Relaxed structures: Fm-3m LiF(100) on P-3m1 La2O2S(0001)

9 cells of LiF(100) on 5 of La2O2S(0001), with [001] along [11-20]; the film is strained by +1.9% and −1.9% in the plane and +0.3% along its normal. The learned potential PET-MAD placed the film on the substrate, for up to three pairs of terminations. DFT then relaxed up to 6 Å on each side of the interface, with the rest of the substrate held and the rest of the film rigid, and the same atoms of each slab alone.

The interface (81 F, 30 La, 81 Li, 30 O and 15 S atoms), relaxed in r2SCAN+rVV10:
237
Lattice="4.0424 0 0 -2.0212 17.5042 0 0 0 50.4" pbc="T T F"
O -0.005 2.33 6.526
O 2.016 5.831 6.526
O -0.005 9.332 6.526
O 2.016 12.833 6.526
O -0.005 16.334 6.526
La 2.015 1.164 7.094
La -0.006 4.665 7.094
La 2.015 8.166 7.094
La -0.006 11.666 7.094
La 2.015 15.167 7.094
S 4.038 0 9.061
S 2.016 3.501 9.061
S -0.005 7.002 9.061
S 2.016 10.503 9.061
S -0.005 14.004 9.061
La -0.007 2.331 11.018
La 2.014 5.832 11.018
La -0.007 9.332 11.018
La 2.014 12.833 11.018
La -0.007 16.334 11.018
O 2.021 1.167 11.651
O 0 4.668 11.651
O 2.021 8.169 11.651
O 0 11.669 11.651
O 2.021 15.17 11.651
O 0 2.334 13.431
O 2.021 5.835 13.431
O 0 9.336 13.431
O 2.021 12.836 13.431
O 0 16.337 13.431
La 2.021 1.167 14.065
La 0 4.668 14.065
La 2.021 8.169 14.065
La 0 11.669 14.065
La 2.021 15.17 14.065
S 0 0 16.006
S 2.021 3.501 16.006
S 0 7.002 16.006
S 2.021 10.502 16.006
S 0 14.003 16.006
La 0 2.334 17.948
La 2.021 5.835 17.948
La 0 9.336 17.948
La 2.021 12.836 17.948
La 0 16.337 17.948
O 2.021 1.167 18.582
O 0 4.668 18.582
O 2.021 8.169 18.582
O 0 11.669 18.582
O 2.021 15.17 18.582
O 0 2.334 20.362
O 2.021 5.835 20.362
O 0 9.336 20.362
O 2.021 12.836 20.362
O 0 16.337 20.362
La 2.02 1.169 20.995
La -0.001 4.666 21
La 2.02 8.171 20.998
La -0.001 11.666 20.998
La 2.02 15.171 20.993
S -0.002 0.019 22.924
S -0.002 7.011 22.937
S 2.02 10.504 22.936
S -0.001 13.998 22.935
S 2.02 3.476 22.951
La -0.002 2.308 24.891
La 2.019 5.827 24.881
La -0.002 9.329 24.883
La 2.019 12.839 24.881
La -0.002 16.325 24.852
O -0.002 4.671 25.409
O -0.001 11.676 25.399
O 2.019 15.225 25.445
O 2.019 1.125 25.482
O 2.019 8.187 25.46
Li 2.017 8.183 27.44
Li 2.017 15.713 27.446
Li 2.016 0.621 27.519
F -0.005 15.882 27.537
F 2.016 6.101 27.584
F -0.005 0.516 27.717
F -0.006 8.205 27.674
Li -0.005 6.1 27.842
F 2.016 13.77 27.802
F 2.016 10.105 27.909
F 2.015 2.421 28.029
Li -0.008 13.861 27.975
F -0.007 4.223 28.133
Li 2.016 4.248 28.088
Li -0.011 10.135 28.077
Li -0.006 2.363 28.189
Li 2.005 11.941 28.158
F -0.005 11.996 28.164
Li -0.007 0.299 29.765
F 2.015 15.896 29.768
Li -0.007 15.961 29.78
F 2.015 0.343 29.861
F -0.006 6.232 29.871
Li -0.006 8.12 29.868
F 2.015 8.111 29.9
Li 2.014 10.015 29.945
F -0.006 14.016 29.9
Li 2.014 13.999 29.927
F -0.007 2.277 30.019
Li 2.015 2.271 29.976
Li -0.007 4.272 30.01
F 2.015 4.301 30.006
Li 2.014 6.234 29.963
F -0.007 10.035 29.974
Li -0.009 12.028 30.027
F 2.015 12.015 30.029
F -0.007 0.33 31.916
Li 2.014 0.337 31.893
Li -0.007 2.267 31.947
F 2.014 2.293 31.945
F 2.014 6.204 31.941
F -0.007 8.125 31.935
Li 2.012 8.135 31.934
Li -0.006 10.062 31.948
F 2.014 10.067 31.946
Li -0.007 14.004 31.927
F 2.014 13.991 31.919
F -0.007 15.918 31.901
Li 2.013 15.931 31.91
Li 2.014 4.244 31.956
F -0.007 4.263 31.953
Li -0.009 6.205 31.952
F -0.008 12.035 31.955
Li 2.015 12.027 31.959
Li -0.008 0.356 33.931
F 2.013 0.356 33.931
F -0.008 2.301 33.931
Li 2.013 2.301 33.931
Li -0.008 4.246 33.931
F 2.013 4.246 33.931
F -0.008 6.191 33.931
Li 2.013 6.191 33.931
Li -0.008 8.136 33.931
F 2.013 8.136 33.931
F -0.008 10.081 33.931
Li 2.013 10.081 33.931
Li -0.008 12.026 33.931
F 2.013 12.026 33.931
F -0.008 13.971 33.931
Li 2.013 13.971 33.931
Li -0.008 15.916 33.931
F 2.013 15.916 33.931
F -0.008 0.356 35.92
Li 2.013 0.356 35.92
Li -0.008 2.301 35.92
F 2.013 2.301 35.92
F -0.008 4.246 35.92
Li 2.013 4.246 35.92
Li -0.008 6.191 35.92
F 2.013 6.191 35.92
F -0.008 8.136 35.92
Li 2.013 8.136 35.92
Li -0.008 10.081 35.92
F 2.013 10.081 35.92
F -0.008 12.026 35.92
Li 2.013 12.026 35.92
Li -0.008 13.971 35.92
F 2.013 13.971 35.92
F -0.008 15.916 35.92
Li 2.013 15.916 35.92
Li -0.008 0.356 37.909
F 2.013 0.356 37.909
F -0.008 2.301 37.909
Li 2.013 2.301 37.909
Li -0.008 4.246 37.909
F 2.013 4.246 37.909
F -0.008 6.191 37.909
Li 2.013 6.191 37.909
Li -0.008 8.136 37.909
F 2.013 8.136 37.909
F -0.008 10.081 37.909
Li 2.013 10.081 37.909
Li -0.008 12.026 37.909
F 2.013 12.026 37.909
F -0.008 13.971 37.909
Li 2.013 13.971 37.909
Li -0.008 15.916 37.909
F 2.013 15.916 37.909
F -0.008 0.356 39.898
Li 2.013 0.356 39.898
Li -0.008 2.301 39.898
F 2.013 2.301 39.898
F -0.008 4.246 39.898
Li 2.013 4.246 39.898
Li -0.008 6.191 39.898
F 2.013 6.191 39.898
F -0.008 8.136 39.898
Li 2.013 8.136 39.898
Li -0.008 10.081 39.898
F 2.013 10.081 39.898
F -0.008 12.026 39.898
Li 2.013 12.026 39.898
Li -0.008 13.971 39.898
F 2.013 13.971 39.898
F -0.008 15.916 39.898
Li 2.013 15.916 39.898
Li -0.001 0.356 41.899
F 2.014 0.356 41.889
F -0.007 2.301 41.889
Li 2.021 2.301 41.899
Li 0 4.246 41.899
F 2.014 4.246 41.889
F -0.007 6.191 41.889
Li 2.021 6.191 41.899
Li -0.001 8.136 41.899
F 2.014 8.136 41.889
F -0.007 10.081 41.889
Li 2.021 10.081 41.899
Li -0.001 12.026 41.899
F 2.014 12.026 41.889
F -0.007 13.971 41.889
Li 2.021 13.971 41.899
Li -0.001 15.916 41.899
F 2.014 15.916 41.889
Li 2.017 0.354 43.836
Li -0.004 2.299 43.836
Li 2.017 4.244 43.836
Li -0.004 6.189 43.836
Li 2.017 8.134 43.836
Li -0.004 10.079 43.836
Li 2.017 12.024 43.836
Li -0.004 13.969 43.836
Li 2.017 15.914 43.836
F -0.005 0.357 43.918
F 2.016 2.302 43.918
F -0.005 4.247 43.918
F 2.016 6.192 43.918
F -0.005 8.137 43.918
F 2.016 10.082 43.918
F -0.005 12.027 43.918
F 2.016 13.972 43.918
F -0.005 15.916 43.918

The strained slab of Fm-3m LiF(100) alone (81 F and 81 Li atoms), relaxed in r2SCAN+rVV10:
162
Lattice="4.0424 0 0 -2.0212 17.5042 0 0 0 30.24" pbc="T T F"
F -0.008 0.356 7.139
F 2.012 2.301 7.137
F -0.008 4.245 7.137
F 2.013 6.191 7.138
F -0.008 8.136 7.139
F 2.013 10.08 7.139
F -0.008 12.025 7.139
F 2.013 13.97 7.138
F -0.008 15.915 7.138
Li 2.014 0.355 7.199
Li -0.003 2.299 7.195
Li 2.014 4.244 7.197
Li -0.007 6.19 7.198
Li 2.014 8.135 7.198
Li -0.007 10.079 7.199
Li 2.014 12.024 7.197
Li -0.007 13.969 7.197
Li 2.014 15.913 7.198
Li -0.009 0.356 9.14
Li 2.013 2.301 9.14
Li -0.009 4.245 9.139
Li 2.012 6.19 9.139
Li -0.009 8.136 9.14
Li 2.012 10.081 9.141
Li -0.01 12.025 9.142
Li 2.011 13.97 9.141
Li -0.009 15.915 9.141
F 2.013 0.356 9.152
F -0.009 2.301 9.152
F 2.013 4.246 9.152
F -0.008 6.191 9.152
F 2.013 8.136 9.152
F -0.008 10.081 9.153
F 2.013 12.026 9.153
F -0.009 13.97 9.153
F 2.013 15.915 9.152
F -0.009 0.357 11.142
Li 2.011 0.356 11.142
Li -0.009 2.302 11.142
F 2.012 2.302 11.142
F -0.009 4.247 11.142
Li 2.012 4.246 11.142
Li -0.01 6.191 11.142
F 2.012 6.191 11.142
F -0.009 8.136 11.142
Li 2.011 8.135 11.143
Li -0.01 10.08 11.142
F 2.012 10.081 11.142
F -0.009 12.026 11.142
Li 2.01 12.026 11.142
Li -0.014 13.971 11.142
F 2.013 13.971 11.142
F -0.009 15.916 11.142
Li 2.011 15.915 11.143
Li -0.01 0.357 13.134
F 2.011 0.357 13.134
F -0.01 2.302 13.134
Li 2.011 2.302 13.134
Li -0.01 4.247 13.134
F 2.011 4.247 13.134
F -0.01 6.192 13.134
Li 2.011 6.192 13.134
Li -0.01 8.137 13.134
F 2.011 8.137 13.134
F -0.01 10.082 13.134
Li 2.011 10.082 13.134
Li -0.01 12.027 13.134
F 2.011 12.027 13.134
F -0.01 13.972 13.134
Li 2.011 13.972 13.134
Li -0.01 15.917 13.134
F 2.011 15.917 13.134
F -0.01 0.357 15.123
Li 2.011 0.357 15.123
Li -0.01 2.302 15.123
F 2.011 2.302 15.123
F -0.01 4.247 15.123
Li 2.011 4.247 15.123
Li -0.01 6.192 15.123
F 2.011 6.192 15.123
F -0.01 8.137 15.123
Li 2.011 8.137 15.123
Li -0.01 10.082 15.123
F 2.011 10.082 15.123
F -0.01 12.027 15.123
Li 2.011 12.027 15.123
Li -0.01 13.972 15.123
F 2.011 13.972 15.123
F -0.01 15.917 15.123
Li 2.011 15.917 15.123
Li -0.01 0.357 17.112
F 2.011 0.357 17.112
F -0.01 2.302 17.112
Li 2.011 2.302 17.112
Li -0.01 4.247 17.112
F 2.011 4.247 17.112
F -0.01 6.192 17.112
Li 2.011 6.192 17.112
Li -0.01 8.137 17.112
F 2.011 8.137 17.112
F -0.01 10.082 17.112
Li 2.011 10.082 17.112
Li -0.01 12.027 17.112
F 2.011 12.027 17.112
F -0.01 13.972 17.112
Li 2.011 13.972 17.112
Li -0.01 15.917 17.112
F 2.011 15.917 17.112
F -0.01 0.357 19.1
Li 2.011 0.357 19.1
Li -0.01 2.302 19.1
F 2.011 2.302 19.1
F -0.01 4.247 19.1
Li 2.011 4.247 19.1
Li -0.01 6.192 19.1
F 2.011 6.192 19.1
F -0.01 8.137 19.1
Li 2.011 8.137 19.1
Li -0.01 10.082 19.1
F 2.011 10.082 19.1
F -0.01 12.027 19.1
Li 2.011 12.027 19.1
Li -0.01 13.972 19.1
F 2.011 13.972 19.1
F -0.01 15.917 19.1
Li 2.011 15.917 19.1
Li -0.002 0.358 21.102
F 2.012 0.357 21.092
F -0.009 2.302 21.092
Li 2.019 2.303 21.102
Li -0.003 4.247 21.102
F 2.012 4.247 21.092
F -0.009 6.192 21.092
Li 2.019 6.192 21.102
Li -0.003 8.137 21.102
F 2.012 8.137 21.092
F -0.009 10.082 21.092
Li 2.019 10.082 21.102
Li -0.003 12.027 21.102
F 2.012 12.027 21.092
F -0.009 13.972 21.092
Li 2.019 13.972 21.102
Li -0.003 15.917 21.102
F 2.012 15.917 21.092
Li 2.015 0.355 23.039
Li -0.006 2.3 23.039
Li 2.015 4.245 23.039
Li -0.006 6.19 23.039
Li 2.015 8.135 23.039
Li -0.006 10.08 23.039
Li 2.015 12.025 23.039
Li -0.006 13.97 23.039
Li 2.015 15.915 23.039
F -0.007 0.358 23.121
F 2.014 2.303 23.121
F -0.007 4.248 23.121
F 2.014 6.193 23.121
F -0.007 8.138 23.121
F 2.014 10.083 23.121
F -0.007 12.028 23.121
F 2.014 13.973 23.121
F -0.007 15.917 23.121
